Relaxed structures from a DFT study of these cases:
- a 2-atom Nb cluster on monolayer h-BN
- a single Nb adatom on monolayer h-BN
- a 3-atom Nb cluster on monolayer h-BN
- a 4-atom Nb cluster on monolayer h-BN
- a 5-atom Nb cluster on monolayer h-BN
- a 6-atom Nb cluster on monolayer h-BN

They can include metastable forms and reference structures, such as a clean host or a free molecule. Learned potentials proposed many of the starting structures, and made any amorphous part.

A slab (B25N25Nb, net moment 5 μB), relaxed in r2SCAN+rVV10:
51
Lattice="12.4975 0 0 6.2488 10.8232 0 0 0 18.5" pbc="T T F"
B -0.001 0 1.996
B 9.999 0 1.995
N 1.249 0.721 1.999
N 3.748 0.716 2.009
N 6.25 0.716 2.007
N 8.749 0.721 1.997
N 11.248 0.722 1.993
B 8.752 2.164 1.996
B 11.248 2.164 1.988
B 13.743 2.164 1.998
N 2.494 2.888 2.01
N 7.504 2.887 2.006
N 9.999 2.887 1.985
N 12.496 2.887 1.987
B 7.502 4.331 2.002
B 9.999 4.329 1.984
B 12.496 4.329 1.985
B 14.993 4.331 2.004
N 3.745 5.055 2.009
N 6.253 5.055 2.008
N 8.75 5.052 1.985
N 11.248 5.051 1.982
N 13.746 5.051 1.987
B 6.25 6.498 1.998
B 8.749 6.495 1.985
B 11.248 6.494 1.982
B 13.747 6.495 1.986
B 16.245 6.498 1.999
N 4.999 7.216 1.999
N 7.5 7.216 1.987
N 9.998 7.215 1.983
N 12.497 7.215 1.983
N 14.996 7.216 1.989
B 4.999 8.659 1.996
B 7.498 8.659 1.99
B 9.998 8.658 1.986
B 12.498 8.658 1.986
B 14.997 8.659 1.99
N 6.249 9.38 1.994
N 8.748 9.379 1.988
N 11.248 9.379 1.986
N 13.748 9.379 1.987
N 16.247 9.38 1.994
B 8.746 10.82 1.998
B 11.248 10.819 2.003
B 13.75 10.82 1.996
B 3.733 2.155 2.071
B 6.265 2.155 2.068
N 4.999 2.886 2.097
B 4.999 4.348 2.069
Nb 4.998 2.88 4.44

A slab (B25N25Nb, net moment 5 μB), relaxed in PBEsol:
51
Lattice="12.5185 0 0 6.2592 10.8413 0 0 0 18.5311" pbc="T T F"
B 0 0 1.987
B 10.015 0 1.987
N 1.251 0.722 2
N 3.753 0.714 2.033
N 6.261 0.714 2.033
N 8.764 0.722 1.999
N 11.267 0.723 1.983
B 8.768 2.168 2.004
B 11.267 2.168 1.98
B 13.766 2.168 2.004
N 2.495 2.894 2.033
N 7.52 2.894 2.033
N 10.017 2.891 1.981
N 12.516 2.892 1.982
B 7.517 4.34 2.021
B 10.017 4.337 1.978
B 12.517 4.337 1.978
B 15.017 4.34 2.021
N 3.749 5.066 2.033
N 6.266 5.066 2.033
N 8.765 5.061 1.985
N 11.267 5.06 1.971
N 13.768 5.061 1.985
B 6.262 6.509 2.004
B 8.764 6.506 1.978
B 11.267 6.505 1.969
B 13.769 6.506 1.978
B 16.272 6.509 2.004
N 5.008 7.229 2
N 7.513 7.229 1.982
N 10.015 7.227 1.971
N 12.518 7.227 1.971
N 15.021 7.229 1.982
B 5.008 8.674 1.987
B 7.511 8.673 1.98
B 10.014 8.672 1.978
B 12.519 8.672 1.978
B 15.022 8.673 1.98
N 6.259 9.396 1.983
N 8.762 9.394 1.982
N 11.267 9.393 1.985
N 13.771 9.394 1.982
N 16.274 9.396 1.983
B 8.761 10.837 2.004
B 11.267 10.835 2.021
B 13.773 10.837 2.004
B 3.737 2.157 2.111
B 6.278 2.158 2.111
N 5.008 2.891 2.112
B 5.008 4.358 2.111
Nb 5.006 2.888 4.358

A slab (B25N25Nb, net moment 5 μB), relaxed in rev-vdW-DF2:
51
Lattice="12.5465 0 0 6.2732 10.8656 0 0 0 18.5725" pbc="T T F"
B -0.001 0 1.998
B 10.038 -0.001 1.998
N 1.254 0.724 2.005
N 3.762 0.717 2.025
N 6.276 0.717 2.025
N 8.784 0.724 2.005
N 11.292 0.725 1.996
B 8.787 2.172 2.006
B 11.292 2.173 1.992
B 13.797 2.173 2.006
N 2.502 2.899 2.025
N 7.535 2.899 2.026
N 10.039 2.898 1.991
N 12.545 2.898 1.991
B 7.532 4.349 2.016
B 10.039 4.346 1.988
B 12.546 4.346 1.988
B 15.051 4.349 2.016
N 3.759 5.076 2.026
N 6.278 5.076 2.026
N 8.784 5.071 1.991
N 11.292 5.071 1.983
N 13.8 5.072 1.991
B 6.275 6.524 2.006
B 8.784 6.52 1.988
B 11.292 6.519 1.983
B 13.8 6.521 1.988
B 16.309 6.524 2.006
N 5.019 7.245 2.005
N 7.53 7.245 1.991
N 10.037 7.243 1.983
N 12.546 7.244 1.983
N 15.054 7.245 1.991
B 5.019 8.693 1.998
B 7.528 8.692 1.992
B 10.037 8.691 1.988
B 12.547 8.691 1.988
B 15.056 8.693 1.991
N 6.274 9.417 1.996
N 8.782 9.415 1.991
N 11.292 9.415 1.991
N 13.801 9.415 1.991
N 16.31 9.416 1.995
B 8.78 10.862 2.006
B 11.292 10.861 2.016
B 13.804 10.862 2.005
B 3.746 2.163 2.096
B 6.291 2.163 2.097
N 5.019 2.898 2.117
B 5.019 4.367 2.098
Nb 5.017 2.894 4.414

A slab (B25N25Nb2), relaxed in r2SCAN+rVV10:
52
Lattice="12.4975 0 0 6.2488 10.8232 0 0 0 18.5" pbc="T T F"
B 2.501 0 1.932
B 4.998 0 1.924
N 1.251 0.722 1.949
N 3.748 0.722 1.917
N 6.246 0.723 1.933
B 3.751 2.164 1.931
B 6.249 2.163 1.937
N 2.5 2.886 1.948
N 4.999 2.886 1.93
B 7.499 4.328 1.947
N 6.25 5.05 1.938
B 6.251 6.493 1.946
B 8.749 6.494 1.948
N 7.5 7.215 1.938
B 9.999 8.659 1.938
N 8.749 9.38 1.931
N 11.245 9.381 1.935
B 0.004 0.002 1.99
N 11.253 0.726 2.004
B 1.25 2.165 1.95
B 8.747 2.165 2
B 11.248 2.169 1.98
N 7.499 2.886 1.957
N 9.998 2.886 1.988
N 12.498 2.886 1.958
B 2.5 4.325 1.987
B 5.003 4.327 1.953
B 9.997 4.33 1.976
B 12.494 4.327 1.98
N 3.751 5.048 2.001
N 13.746 5.044 2.003
N 8.748 5.051 1.956
N 11.247 5.051 1.99
B 11.246 6.494 2.003
N 5.003 7.213 1.982
N 9.998 7.215 1.958
B 7.503 8.657 1.955
B 12.496 8.668 2.012
N 6.252 9.38 2.006
N 13.732 9.389 2.05
B 13.739 10.819 2.01
B 10.004 0.02 2.112
N 8.747 0.722 2.059
B 3.763 6.485 2.089
B 13.733 6.479 2.113
N 12.497 7.216 2.064
B 5.014 8.651 2.09
N 14.997 7.194 2.252
N 16.265 9.391 2.253
B 14.966 8.676 2.398
Nb 14.998 7.417 4.559
Nb 16.073 9.276 4.56

A slab (B25N25Nb2), relaxed in PBEsol:
52
Lattice="12.5185 0 0 6.2592 10.8413 0 0 0 18.5311" pbc="T T F"
B 2.503 0 1.925
B 5.005 0.001 1.907
N 3.752 0.725 1.904
N 6.254 0.727 1.919
B 3.755 2.168 1.925
B 6.258 2.168 1.926
N 5.006 2.892 1.919
B 5.012 4.335 1.948
B 7.514 4.334 1.936
N 6.263 5.056 1.923
N 8.765 5.058 1.947
B 6.265 6.502 1.929
B 8.766 6.504 1.936
N 7.516 7.226 1.923
B 7.515 8.67 1.948
B 10.014 8.674 1.926
N 8.762 9.396 1.919
N 11.261 9.398 1.919
B 0.003 0.001 2.006
N 1.251 0.723 1.956
N 11.272 0.728 2.037
B 1.251 2.169 1.963
B 8.762 2.168 2.01
B 11.267 2.172 2.004
N 2.503 2.892 1.956
N 7.512 2.889 1.95
N 10.015 2.891 2.004
N 12.518 2.891 1.98
B 2.504 4.333 2.006
B 10.015 4.337 1.982
B 12.515 4.334 2.004
N 3.758 5.058 2.015
N 11.267 5.06 2.004
N 13.768 5.053 2.037
B 11.267 6.506 2.01
N 5.019 7.221 1.972
N 10.017 7.227 1.95
B 12.515 8.684 2.006
N 6.262 9.394 2.015
N 13.75 9.408 2.041
B 13.759 10.839 2.006
B 10.02 0.02 2.147
N 8.76 0.722 2.079
B 3.774 6.498 2.102
B 13.756 6.491 2.146
N 12.518 7.23 2.079
B 5.023 8.661 2.101
N 15.028 7.209 2.26
N 16.293 9.4 2.26
B 14.982 8.696 2.404
Nb 15.032 7.459 4.513
Nb 16.078 9.271 4.514

A slab (B25N25Nb2), relaxed in rev-vdW-DF2:
52
Lattice="12.5465 0 0 6.2732 10.8656 0 0 0 18.5725" pbc="T T F"
B 2.509 0 1.932
B 5.016 0.001 1.919
N 3.761 0.726 1.915
N 6.269 0.727 1.93
B 3.764 2.173 1.933
B 6.273 2.173 1.935
N 5.018 2.898 1.928
B 7.53 4.344 1.945
N 6.276 5.068 1.934
B 6.277 6.517 1.94
B 8.785 6.519 1.946
N 7.532 7.243 1.934
B 10.037 8.693 1.935
N 8.782 9.417 1.928
N 11.287 9.419 1.929
B 0.003 0.002 2.004
N 1.254 0.725 1.958
N 11.296 0.728 2.03
B 8.782 2.172 2.011
B 11.292 2.176 2
B 13.8 2.174 1.964
N 2.509 2.898 1.959
N 7.529 2.896 1.958
N 10.037 2.897 2.004
N 12.546 2.898 1.977
B 2.509 4.343 2.004
B 5.023 4.344 1.953
B 10.037 4.346 1.985
B 12.544 4.344 2
N 3.766 5.069 2.013
N 8.784 5.07 1.956
N 11.292 5.071 2.003
N 13.8 5.065 2.03
B 11.292 6.52 2.011
N 5.026 7.239 1.983
N 10.039 7.244 1.958
B 7.532 8.69 1.954
B 12.544 8.703 2.011
N 6.275 9.416 2.013
B 13.791 10.862 2.012
B 10.043 0.019 2.139
N 8.781 0.723 2.077
B 3.78 6.511 2.103
B 13.788 6.505 2.139
N 12.547 7.245 2.076
B 5.034 8.682 2.103
N 13.783 9.427 2.051
N 15.06 7.224 2.277
N 16.33 9.423 2.277
B 15.018 8.714 2.416
Nb 15.054 7.479 4.568
Nb 16.106 9.3 4.568

A slab (B25N25Nb3, net moment 1 μB), relaxed in r2SCAN+rVV10:
53
Lattice="12.4975 0 0 6.2488 10.8232 0 0 0 18.5" pbc="T T F"
B 5.001 0.001 1.901
B 7.496 0.001 1.9
N 3.753 0.724 1.913
N 6.249 0.722 1.881
N 8.745 0.724 1.91
B 1.251 2.167 1.927
B 3.751 2.164 1.903
B 6.249 2.162 1.9
B 8.747 2.164 1.902
B 11.246 2.167 1.927
N 2.5 2.886 1.909
N 4.999 2.882 1.911
N 7.499 2.882 1.91
N 9.998 2.886 1.909
N 12.498 2.887 1.91
B 2.498 4.326 1.927
B 9.999 4.327 1.927
B 12.497 4.329 1.9
N 11.248 5.051 1.91
N 13.747 5.051 1.91
B 11.251 6.494 1.927
B 13.744 6.494 1.927
N 12.498 7.216 1.909
B 12.498 8.66 1.903
N 11.252 9.382 1.913
N 13.744 9.382 1.912
B 2.511 0 2.009
B 9.986 0 2.006
B 12.497 0.019 2.046
N 1.255 0.727 1.99
N 11.243 0.726 1.988
B 5.005 4.319 2.007
B 7.493 4.319 2.006
N 3.747 5.044 1.99
N 8.75 5.044 1.988
B 8.765 6.484 2.046
B 16.23 6.484 2.046
N 10.005 7.217 1.99
N 14.99 7.217 1.99
B 10.004 8.669 2.009
B 14.992 8.669 2.008
N 6.249 5.023 2.126
N 8.773 9.394 2.129
N 16.223 9.394 2.126
N 4.976 7.202 2.22
N 7.521 7.202 2.222
N 6.249 9.406 2.221
B 6.249 6.467 2.385
B 7.522 8.672 2.387
B 17.473 8.672 2.385
Nb 5.054 7.248 4.489
Nb 7.44 7.248 4.491
Nb 6.247 9.314 4.49

A slab (B25N25Nb3, net moment 1 μB), relaxed in r2SCAN+rVV10:
53
Lattice="12.4975 0 0 6.2488 10.8232 0 0 0 18.5" pbc="T T F"
B 5.002 0 1.931
B 7.495 0 1.929
N 6.249 0.722 1.915
B 6.249 2.167 1.913
N 5.003 2.889 1.925
N 7.494 2.889 1.922
B 5.002 4.331 1.911
B 7.496 4.331 1.909
N 3.753 5.053 1.92
N 6.249 5.051 1.89
N 8.744 5.053 1.917
B 3.751 6.493 1.904
B 6.249 6.491 1.902
B 8.747 6.493 1.903
B 11.246 6.496 1.925
B 13.749 6.496 1.926
N 4.999 7.211 1.91
N 7.499 7.211 1.909
N 9.998 7.215 1.906
N 12.498 7.216 1.906
N 14.997 7.215 1.907
B 9.999 8.656 1.923
B 12.498 8.659 1.898
B 14.996 8.656 1.922
N 11.248 9.38 1.908
N 13.747 9.38 1.907
N 3.756 0.723 1.995
N 8.741 0.723 1.991
B 3.755 2.175 2.016
B 8.743 2.175 2.012
B 2.511 4.329 2.014
B 9.986 4.329 2.011
B 12.497 4.349 2.047
N 11.243 5.056 1.991
N 13.752 5.056 1.993
B 5.005 8.649 1.999
B 7.493 8.649 1.999
N 8.75 9.373 1.983
N 16.245 9.373 1.982
B 8.765 10.813 2.042
B 16.23 10.813 2.04
N 2.524 2.901 2.134
N 9.973 2.901 2.13
N 6.249 9.352 2.115
N 1.272 0.709 2.207
N 11.226 0.709 2.207
N 12.497 2.912 2.215
B 1.272 2.177 2.384
B 11.225 2.177 2.381
B 6.249 10.796 2.372
Nb 1.193 0.748 4.473
Nb 11.305 0.748 4.473
Nb 12.497 2.813 4.479

A slab (B25N25Nb3, net moment 1 μB), relaxed in r2SCAN+rVV10:
53
Lattice="12.4975 0 0 6.2488 10.8232 0 0 0 18.5" pbc="T T F"
B 0.002 -0.001 1.903
B 4.997 -0.001 1.901
B 7.497 0.003 1.926
B 10 0.003 1.927
N 1.25 0.717 1.912
N 3.749 0.717 1.911
N 6.248 0.721 1.907
N 8.748 0.722 1.908
N 11.248 0.721 1.909
B 6.25 2.162 1.926
B 8.748 2.165 1.898
B 11.246 2.162 1.928
N 7.499 2.886 1.908
N 9.998 2.886 1.909
B 7.502 4.33 1.928
B 9.995 4.33 1.928
N 8.748 5.051 1.91
B 8.748 6.496 1.903
N 7.503 7.218 1.913
N 9.994 7.218 1.912
B 7.501 8.66 1.901
B 9.996 8.66 1.9
N 6.253 9.382 1.913
N 8.748 9.38 1.881
N 11.244 9.382 1.911
B 8.748 10.82 1.9
B 1.256 2.155 2.008
B 3.743 2.155 2.008
N 5.001 2.879 1.99
N 12.495 2.879 1.992
B 5.016 4.319 2.047
B 12.481 4.319 2.047
N 6.256 5.053 1.992
N 11.241 5.053 1.992
B 6.255 6.504 2.01
B 11.242 6.504 2.009
B 5.011 8.659 2.009
B 12.486 8.659 2.008
B 14.997 8.678 2.047
N 13.742 9.385 1.99
N 16.252 9.385 1.992
N 2.499 2.858 2.128
N 5.024 7.23 2.13
N 12.473 7.23 2.128
N 3.772 5.038 2.216
N 13.725 5.038 2.215
N 14.997 7.241 2.216
B 2.5 4.302 2.383
B 3.772 6.507 2.384
B 13.724 6.507 2.383
Nb 3.692 5.085 4.481
Nb 13.805 5.085 4.48
Nb 14.997 7.15 4.481

A slab (B25N25Nb3, net moment 1 μB), relaxed in r2SCAN+rVV10:
53
Lattice="12.4975 0 0 6.2488 10.8232 0 0 0 18.5" pbc="T T F"
B 5.002 0 1.925
B 7.495 0 1.929
N 6.249 0.722 1.911
B 6.249 2.167 1.906
N 5.003 2.888 1.913
N 7.495 2.888 1.919
B 5.001 4.331 1.902
B 7.496 4.331 1.907
N 3.753 5.053 1.91
N 6.249 5.051 1.885
N 8.744 5.053 1.919
B 3.751 6.493 1.901
B 6.249 6.491 1.903
B 8.747 6.493 1.906
B 11.246 6.496 1.928
B 13.749 6.496 1.924
N 4.999 7.211 1.913
N 7.498 7.211 1.915
N 9.998 7.215 1.911
N 12.497 7.216 1.907
N 14.997 7.215 1.906
B 9.999 8.656 1.926
B 12.497 8.659 1.898
B 14.996 8.656 1.926
N 11.248 9.38 1.908
N 13.747 9.38 1.909
N 3.756 0.723 1.986
N 8.741 0.723 1.995
B 3.755 2.175 2.004
B 8.743 2.175 2.015
B 2.511 4.329 2.003
B 9.986 4.329 2.014
B 12.498 4.349 2.045
N 11.243 5.056 1.994
N 13.752 5.056 1.986
B 5.005 8.649 2.008
B 7.492 8.649 2.007
N 8.75 9.373 1.988
N 16.245 9.373 1.99
B 8.765 10.813 2.041
B 16.23 10.813 2.048
N 2.524 2.9 2.122
N 9.973 2.901 2.136
N 6.249 9.352 2.127
N 1.272 0.709 2.209
N 11.226 0.709 2.218
N 12.498 2.912 2.214
B 1.273 2.178 2.378
B 11.225 2.178 2.387
B 6.25 10.797 2.382
Nb 1.2 0.754 4.475
Nb 11.312 0.756 4.483
Nb 12.505 2.82 4.479

A slab (B25N25Nb3, net moment 1 μB), relaxed in PBEsol:
53
Lattice="12.5185 0 0 6.2592 10.8413 0 0 0 18.5311" pbc="T T F"
B 0.002 -0.001 1.904
B 5.006 -0.001 1.903
B 7.509 0.003 1.927
B 10.017 0.003 1.928
N 1.252 0.718 1.915
N 3.755 0.718 1.914
N 6.259 0.723 1.908
N 8.763 0.723 1.906
N 11.267 0.723 1.909
B 6.261 2.165 1.927
B 8.763 2.168 1.896
B 11.265 2.165 1.928
N 7.512 2.891 1.907
N 10.014 2.891 1.907
B 7.515 4.337 1.928
B 10.011 4.337 1.928
N 8.763 5.06 1.909
B 8.763 6.506 1.904
N 7.515 7.23 1.915
N 10.011 7.23 1.915
B 7.514 8.674 1.902
B 10.012 8.675 1.902
N 6.263 9.398 1.915
N 8.763 9.396 1.882
N 11.262 9.398 1.914
B 8.763 10.838 1.902
B 1.258 2.158 2.015
B 3.75 2.158 2.014
N 5.01 2.883 1.997
N 12.516 2.883 1.998
N 6.267 5.061 1.998
N 11.259 5.061 1.999
B 6.266 6.515 2.016
B 11.26 6.515 2.015
B 5.019 8.673 2.015
B 12.507 8.673 2.015
N 13.765 9.402 1.997
N 16.279 9.402 1.998
N 2.504 2.861 2.139
B 5.026 4.326 2.058
B 12.5 4.326 2.058
N 5.033 7.242 2.141
N 12.493 7.243 2.14
B 15.022 8.694 2.058
N 3.777 5.047 2.211
N 13.749 5.047 2.21
N 15.022 7.252 2.213
B 2.504 4.31 2.387
B 3.779 6.518 2.39
B 13.747 6.518 2.389
Nb 3.697 5.092 4.444
Nb 13.829 5.092 4.443
Nb 15.022 7.159 4.445

A slab (B25N25Nb3, net moment 1 μB), relaxed in rev-vdW-DF2:
53
Lattice="12.5465 0 0 6.2732 10.8656 0 0 0 18.5725" pbc="T T F"
B 0.001 -0.001 1.91
B 5.017 -0.001 1.91
B 7.526 0.002 1.93
B 10.039 0.002 1.93
N 1.255 0.72 1.922
N 3.764 0.72 1.922
N 6.273 0.724 1.913
N 8.783 0.725 1.911
N 11.292 0.724 1.914
B 6.274 2.171 1.929
B 8.783 2.173 1.901
B 11.291 2.171 1.93
N 7.528 2.897 1.911
N 10.037 2.897 1.911
B 7.531 4.346 1.93
B 10.034 4.346 1.93
N 8.783 5.071 1.914
B 8.783 6.521 1.91
N 7.531 7.246 1.922
N 10.034 7.246 1.922
B 7.53 8.694 1.911
B 10.035 8.694 1.911
N 6.277 9.419 1.922
N 8.783 9.417 1.893
N 11.288 9.419 1.922
B 8.783 10.863 1.911
B 1.26 2.164 2.016
B 3.758 2.164 2.016
N 5.021 2.891 1.996
N 12.544 2.891 1.996
N 6.28 5.072 1.996
N 11.285 5.072 1.996
B 6.279 6.529 2.016
B 11.287 6.529 2.016
B 5.029 8.692 2.016
B 12.536 8.692 2.016
N 13.797 9.422 1.996
N 16.315 9.422 1.996
N 2.509 2.87 2.139
B 5.036 4.336 2.058
B 12.529 4.336 2.058
N 5.042 7.257 2.139
N 12.523 7.257 2.139
B 15.056 8.713 2.058
N 3.786 5.058 2.235
N 13.779 5.058 2.236
N 15.056 7.269 2.235
B 2.509 4.319 2.393
B 3.788 6.533 2.393
B 13.777 6.533 2.393
Nb 3.707 5.103 4.501
Nb 13.858 5.103 4.502
Nb 15.056 7.178 4.501

A slab (B25N25Nb4), relaxed in r2SCAN+rVV10:
54
Lattice="12.4975 0 0 6.2488 10.8232 0 0 0 18.5" pbc="T T F"
N 11.25 0.711 1.947
N 13.757 5.055 1.948
B 16.245 6.495 1.947
N 4.996 7.217 1.947
N 14.999 7.217 1.942
B 14.997 8.659 1.948
B 17.495 8.659 1.947
N 16.247 9.378 1.941
B 2.503 -0.001 2.006
B 5.001 -0.001 2.006
N 1.251 0.72 2.004
N 3.751 0.721 2.012
N 6.25 0.72 2.002
N 8.749 0.717 1.978
B 11.241 2.148 2.007
B 1.258 2.16 2.029
B 3.752 2.163 2.005
B 6.25 2.163 2.009
B 8.748 2.156 2.038
N 2.502 2.885 2.004
N 4.999 2.885 1.998
N 7.498 2.883 2.023
B 2.503 4.329 1.97
B 4.994 4.327 1.983
B 7.484 4.327 2.032
B 12.509 4.344 2.008
N 3.749 5.052 1.96
N 6.24 5.054 1.99
B 6.242 6.498 1.97
B 8.743 6.507 2.031
B 11.255 6.498 2.039
B 13.751 6.497 1.955
N 7.491 7.222 1.99
N 10 7.218 2.023
N 12.502 7.218 1.979
B 7.498 8.664 1.984
B 10 8.659 2.01
B 12.499 8.659 1.982
N 6.248 9.38 1.961
N 8.749 9.381 2
N 11.249 9.38 2.002
N 13.748 9.379 1.963
B 6.25 10.82 1.97
B 13.747 10.821 1.981
B 16.246 10.819 1.954
N 10.004 2.871 2.065
N 12.5 2.885 2.069
N 8.723 5.066 2.081
N 11.264 5.053 2.066
B 9.985 4.337 2.295
Nb 11.139 3.671 4.265
Nb 8.822 5.011 4.533
Nb 9.455 3.196 6.062
Nb 10.711 5.361 6.067

A slab (B25N25Nb4, net moment 2 μB), relaxed in r2SCAN+rVV10:
54
Lattice="12.4975 0 0 6.2488 10.8232 0 0 0 18.5" pbc="T T F"
B 2.501 -0.001 1.866
B 5 -0.001 1.889
B 7.497 0.004 1.911
B 9.995 0.003 1.885
B 12.498 0.003 1.887
N 1.25 0.722 1.864
N 3.749 0.718 1.876
N 6.249 0.718 1.9
N 8.747 0.722 1.886
N 11.247 0.721 1.857
B 8.749 2.163 1.912
B 11.247 2.165 1.854
B 13.745 2.163 1.886
N 9.998 2.886 1.878
N 12.498 2.887 1.856
B 10 4.329 1.912
B 12.494 4.331 1.884
N 11.247 5.051 1.885
N 13.74 5.056 1.95
B 11.244 6.493 1.91
N 10.002 7.217 1.899
B 9.999 8.659 1.888
N 8.751 9.382 1.876
N 11.248 9.38 1.89
B 3.758 2.157 1.966
B 6.245 2.157 1.988
N 2.498 2.882 1.968
N 7.501 2.881 1.994
B 14.98 4.323 2.041
N 8.754 5.051 1.994
B 8.753 6.501 1.988
N 12.492 7.218 1.969
B 7.51 8.655 1.966
B 12.492 8.662 1.95
B 17.493 8.677 2.042
N 6.251 9.384 1.969
N 13.742 9.383 1.97
N 16.239 9.384 1.952
N 5.001 2.861 2.075
B 7.518 4.318 2.079
B 13.723 6.491 2.096
N 7.521 7.227 2.074
B 14.988 8.681 2.098
N 3.728 5.025 2.265
N 6.276 5.035 2.302
N 5.011 7.247 2.265
N 14.959 7.237 2.346
B 5.003 4.288 2.403
B 6.286 6.511 2.401
B 16.242 6.496 2.536
Nb 3.72 4.923 4.518
Nb 5.097 7.302 4.519
Nb 6.118 5.127 4.559
Nb 15.145 7.129 4.66

A slab (B25N25Nb4, net moment 2 μB), relaxed in r2SCAN+rVV10:
54
Lattice="12.4975 0 0 6.2488 10.8232 0 0 0 18.5" pbc="T T F"
B 7.499 0.002 1.868
N 6.252 0.724 1.875
N 8.745 0.724 1.881
B 6.249 2.165 1.892
B 8.747 2.166 1.895
N 5.001 2.888 1.912
N 7.498 2.886 1.894
N 9.994 2.888 1.914
B 4.996 4.326 1.925
B 10 4.327 1.929
B 12.496 4.332 1.941
B 14.996 4.331 1.944
N 3.748 5.049 1.916
N 11.247 5.05 1.916
N 13.747 5.051 1.915
B 3.746 6.49 1.911
B 11.249 6.49 1.908
B 13.746 6.494 1.883
N 12.497 7.215 1.877
N 14.997 7.215 1.881
B 12.502 8.658 1.891
B 14.995 8.658 1.896
N 13.749 9.38 1.87
B 5.003 0.01 1.957
B 9.994 0.01 1.963
B 3.757 2.165 1.998
B 11.239 2.167 1.994
N 2.502 2.891 2.019
N 12.493 2.891 2.011
B 7.498 4.323 1.951
N 6.247 5.044 1.969
N 8.748 5.044 1.977
N 4.996 7.207 1.967
N 9.998 7.206 1.961
B 10.012 8.65 2.011
B 17.485 8.649 2.029
N 11.256 9.382 1.951
N 16.244 9.381 1.962
N 3.768 0.734 2.065
N 11.228 0.735 2.063
B 13.745 2.186 2.091
B 6.237 6.478 2.077
B 8.76 6.477 2.089
N 6.221 9.377 2.227
N 8.783 9.374 2.195
B 2.527 0.014 2.347
B 12.47 0.018 2.327
N 1.247 0.746 2.274
N 7.495 7.176 2.292
B 7.508 8.654 2.498
Nb 6.164 9.391 4.52
Nb 8.875 9.424 4.512
Nb 1.291 0.524 4.575
Nb 7.513 7.423 4.665

A slab (B25N25Nb4), relaxed in r2SCAN+rVV10:
54
Lattice="12.4975 0 0 6.2488 10.8232 0 0 0 18.5" pbc="T T F"
N 1.249 0.719 1.919
N 3.75 0.719 1.919
N 6.249 0.721 1.944
N 11.247 0.721 1.944
B 8.748 2.163 1.947
N 8.748 5.051 1.949
B 8.748 6.497 1.93
N 7.503 7.219 1.929
N 9.993 7.219 1.93
B 7.501 8.661 1.915
B 9.995 8.661 1.916
N 6.254 9.383 1.922
N 8.748 9.383 1.897
N 11.243 9.383 1.922
B 6.25 10.822 1.923
B 8.748 10.822 1.91
B 11.247 10.822 1.922
B 7.498 0 1.961
B 9.999 0 1.962
N 8.748 0.721 1.951
B 1.252 2.156 1.985
B 3.747 2.156 1.985
B 6.253 2.161 1.959
B 11.244 2.161 1.96
N 2.499 2.869 2.05
N 5.002 2.882 1.994
N 7.5 2.886 1.953
N 9.997 2.886 1.954
N 12.495 2.882 1.996
B 5.014 4.324 2.018
B 7.503 4.33 1.964
B 9.994 4.33 1.965
B 12.482 4.324 2.02
N 6.256 5.053 2.006
N 11.241 5.053 2.008
B 6.253 6.507 2.01
B 11.243 6.507 2.012
B 5.012 8.655 2.001
B 12.484 8.655 2.002
B 14.997 8.661 1.997
N 13.743 9.382 1.999
N 16.251 9.382 1.999
N 5.021 7.228 2.1
N 12.475 7.229 2.101
N 14.997 7.225 2.088
B 2.5 4.312 2.246
N 3.769 5.04 2.156
N 13.728 5.04 2.159
B 3.763 6.506 2.351
B 13.734 6.506 2.352
Nb 14.999 7.404 4.415
Nb 3.722 4.969 4.498
Nb 13.779 4.969 4.5
Nb 15.002 6.144 6.377

A slab (B25N25Nb4, net moment 2 μB), relaxed in PBEsol:
54
Lattice="12.5185 0 0 6.2592 10.8413 0 0 0 18.5311" pbc="T T F"
B 0.003 0.007 1.868
B 2.508 0.001 1.875
B 10.013 0.006 1.909
N 1.255 0.723 1.863
N 3.758 0.719 1.917
N 11.268 0.725 1.863
B 1.25 2.165 1.891
B 11.264 2.168 1.874
N 10.013 2.89 1.925
N 12.517 2.889 1.863
B 10.015 4.335 1.943
B 12.51 4.332 1.88
N 11.262 5.058 1.896
N 13.758 5.054 1.914
B 11.262 6.503 1.918
N 10.018 7.229 1.913
B 7.525 8.674 1.933
B 10.019 8.673 1.9
N 6.269 9.404 1.915
N 8.77 9.399 1.873
N 11.268 9.395 1.924
N 16.273 9.409 1.935
B 11.269 10.84 1.942
B 7.509 0.003 1.992
N 6.259 0.719 1.982
N 8.762 0.725 1.962
B 3.766 2.159 2.013
B 8.763 2.167 1.985
N 2.501 2.882 1.981
B 15.001 4.324 2.013
N 8.767 5.059 2.028
B 8.768 6.511 1.993
B 13.748 6.494 2.021
N 7.534 7.24 2.045
N 12.51 7.228 1.963
B 12.516 8.677 1.978
B 17.525 8.699 1.96
N 13.763 9.402 2.039
B 6.254 2.159 2.073
N 7.513 2.886 2.082
B 7.53 4.326 2.129
N 5.018 7.256 2.113
B 15.023 8.693 2.133
N 5.008 2.862 2.154
N 3.732 5.034 2.205
N 14.989 7.232 2.169
N 6.279 5.054 2.294
B 6.284 6.527 2.308
B 5.007 4.304 2.437
B 16.268 6.516 2.384
Nb 5.038 7.427 4.346
Nb 3.632 5.063 4.421
Nb 15.154 7.25 4.443
Nb 6.025 5.246 4.513
